Relaxed structures: P63/mmc Lu(0001) on Fm-3m Rb2O(111)

7 cells of Lu(0001) on 4 of Rb2O(111), with [41-50] along [10-1]; the film is strained by +2.4% and +2.4% in the plane and −1.2% along its normal. The learned potential PET-MAD placed the film on the substrate, for up to three pairs of terminations. DFT then relaxed up to 6 Å on each side of the interface, with the rest of the substrate held and the rest of the film rigid, and the same atoms of each slab alone.

The interface (Lu35O20Rb40), relaxed in r2SCAN+rVV10:
95
Lattice="9.4834 0 0 -4.7417 8.2129 0 0 0 46.08" pbc="T T F"
Rb 2.376 1.365 7.046
Rb 7.118 1.365 7.046
Rb 0.005 5.471 7.046
Rb 4.747 5.471 7.046
O -0.007 2.737 8.215
O 4.735 2.737 8.215
O -2.378 6.844 8.215
O 2.364 6.844 8.215
Rb -2.368 4.105 9.163
Rb 2.374 4.105 9.163
Rb -4.739 8.211 9.163
Rb 0.003 8.211 9.163
Rb 0 2.737 11.128
Rb 4.742 2.737 11.128
Rb -2.371 6.843 11.128
Rb 2.371 6.843 11.128
O 0 0 12.11
O 4.742 0 12.11
O -2.371 4.106 12.11
O 2.371 4.106 12.11
Rb 2.371 1.369 13.077
Rb 7.113 1.369 13.077
Rb 0 5.475 13.077
Rb 4.742 5.475 13.077
Rb 0 0 15.013
Rb 4.742 0 15.013
Rb -2.371 4.106 15.013
Rb 2.371 4.106 15.013
O 2.371 1.369 15.981
O 7.113 1.369 15.981
O 0 5.475 15.981
O 4.742 5.475 15.981
Rb 0 2.738 16.949
Rb 4.742 2.738 16.949
Rb -2.371 6.844 16.949
Rb 2.371 6.844 16.949
Rb 2.371 1.369 18.885
Rb 7.113 1.369 18.885
Rb 0 5.475 18.885
Rb 4.742 5.475 18.885
O 0 2.738 19.853
O 4.742 2.738 19.853
O -2.371 6.844 19.853
O 2.371 6.844 19.853
Rb 4.744 0.006 20.81
Rb -2.37 4.109 20.812
Rb 2.369 4.103 20.814
Rb -4.741 8.212 20.818
Rb -0.007 2.74 22.787
Rb 4.744 2.748 22.781
Rb -2.358 6.85 22.782
Rb 2.365 6.84 22.78
O 4.754 0.014 23.613
O -2.376 4.118 23.617
O 2.366 4.098 23.621
O 4.741 8.212 23.625
Rb 2.377 1.376 24.793
Rb 7.104 1.363 24.795
Rb 0.001 5.471 24.814
Rb 4.747 5.489 24.791
Lu 5.352 0.846 28.526
Lu 2.714 3.256 28.493
Lu 6.119 4.342 28.516
Lu -0.678 2.048 28.579
Lu 3.37 6.729 28.575
Lu -2.717 7.883 28.578
Lu -0.013 5.554 28.725
Lu 7.456 0.483 31.206
Lu 1.372 1.665 31.199
Lu 4.748 2.832 31.202
Lu 2.052 5.175 31.245
Lu 5.43 6.344 31.208
Lu -1.355 3.992 31.255
Lu -0.676 7.533 31.255
Lu 5.418 0.868 33.93
Lu -0.678 2.041 33.93
Lu 2.709 3.214 33.93
Lu 6.096 4.387 33.93
Lu -0.001 5.561 33.93
Lu 3.386 6.734 33.93
Lu -2.71 7.907 33.93
Lu 7.452 0.474 36.602
Lu 1.356 1.648 36.602
Lu 4.743 2.821 36.602
Lu -1.353 3.994 36.602
Lu 2.033 5.168 36.602
Lu 5.42 6.341 36.602
Lu -0.676 7.514 36.602
Lu 5.429 0.861 39.194
Lu -0.667 2.034 39.194
Lu 2.72 3.208 39.194
Lu 6.106 4.381 39.194
Lu 0.01 5.554 39.194
Lu 3.397 6.728 39.194
Lu -2.7 7.901 39.194

The strained slab of P63/mmc Lu(0001) alone (Lu35), relaxed in r2SCAN+rVV10:
35
Lattice="9.4834 0 0 -4.7417 8.2129 0 0 0 24" pbc="T T F"
Lu 5.415 0.872 6.662
Lu -0.681 2.046 6.662
Lu 2.705 3.219 6.662
Lu 6.092 4.392 6.662
Lu -0.004 5.565 6.662
Lu 3.383 6.739 6.662
Lu -2.714 7.912 6.662
Lu 7.463 0.493 9.298
Lu 1.367 1.666 9.298
Lu 4.754 2.839 9.298
Lu -1.343 4.013 9.298
Lu 2.044 5.186 9.298
Lu 5.431 6.359 9.298
Lu -0.665 7.532 9.298
Lu 5.421 0.875 11.998
Lu -0.675 2.049 11.998
Lu 2.712 3.222 11.998
Lu 6.099 4.395 11.998
Lu 0.002 5.568 11.998
Lu 3.389 6.742 11.998
Lu -2.707 7.915 11.998
Lu 7.455 0.482 14.67
Lu 1.359 1.656 14.67
Lu 4.746 2.829 14.67
Lu -1.351 4.002 14.67
Lu 2.036 5.175 14.67
Lu 5.423 6.349 14.67
Lu -0.673 7.522 14.67
Lu 5.432 0.869 17.262
Lu -0.665 2.042 17.262
Lu 2.722 3.216 17.262
Lu 6.109 4.389 17.262
Lu 0.013 5.562 17.262
Lu 3.4 6.735 17.262
Lu -2.697 7.909 17.262
